Relaxed structures: Fm-3m Pt(110) on Fm-3m PoO2(110)

2 cells of Pt(110) on 1 of PoO2(110), with [001] along [1-10]; the film is strained by −2.3% and −2.3% in the plane and +4.2% along its normal. The learned potential PET-MAD placed the film on the substrate, for up to three pairs of terminations. DFT then relaxed up to 6 Å on each side of the interface, with the rest of the substrate held and the rest of the film rigid, and the same atoms of each slab alone.

The interface (O20Po10Pt18), relaxed in r2SCAN+rVV10:
48
Lattice="3.8459 0 0 0 5.4389 0 0 0 44.8" pbc="T T F"
O 0.093 4.149 6.938
O 0.021 1.475 7.041
Po 1.775 2.744 7.128
Po 0.054 0.02 8.617
O 1.916 1.285 8.723
O 1.928 3.963 8.807
O 3.78 1.348 10.934
Po 2.152 2.725 10.991
O 3.788 4.07 10.97
Po 0 0 12.799
O 1.923 1.36 12.799
O 1.923 4.079 12.799
O 0 1.36 14.721
Po 1.923 2.719 14.721
O 0 4.079 14.721
Po 0 0 16.644
O 1.923 1.36 16.644
O 1.923 4.079 16.644
O 0 1.36 18.567
Po 1.923 2.719 18.567
O 0 4.079 18.567
Po 0.123 0 20.465
O 1.879 1.371 20.481
O 1.878 4.067 20.482
O 0.057 1.367 22.413
O 0.056 4.069 22.412
Po 1.795 2.72 22.461
Po 0.128 0 24.292
O 1.812 1.363 24.377
O 1.814 4.077 24.376
Pt 2.566 1.399 26.365
Pt 2.565 4.039 26.365
Pt 0.596 0 27.695
Pt 0.594 2.719 27.763
Pt 2.489 1.355 29.156
Pt 2.489 4.085 29.156
Pt 0.572 0.001 30.601
Pt 0.575 2.72 30.621
Pt 2.504 1.361 32.042
Pt 2.504 4.08 32.042
Pt 0.58 0 33.475
Pt 0.58 2.72 33.475
Pt 2.503 1.359 34.934
Pt 2.503 4.079 34.934
Pt 0.583 2.717 36.444
Pt 0.583 5.436 36.444
Pt 2.507 1.356 37.725
Pt 2.507 4.075 37.725

The strained slab of Fm-3m Pt(110) alone (Pt18), relaxed in r2SCAN+rVV10:
18
Lattice="3.8459 0 0 0 5.4389 0 0 0 25.6" pbc="T T F"
Pt 2.31 1.358 7.178
Pt 2.31 4.077 7.178
Pt 0.387 0 8.457
Pt 0.387 2.719 8.456
Pt 2.309 1.361 9.949
Pt 2.309 4.081 9.949
Pt 0.386 0.002 11.377
Pt 0.386 2.722 11.376
Pt 2.309 1.362 12.803
Pt 2.309 4.081 12.803
Pt 0.385 0.001 14.237
Pt 0.385 2.721 14.237
Pt 2.308 1.361 15.695
Pt 2.308 4.08 15.695
Pt 0.388 2.718 17.205
Pt 0.388 5.438 17.205
Pt 2.312 1.357 18.486
Pt 2.312 4.077 18.486
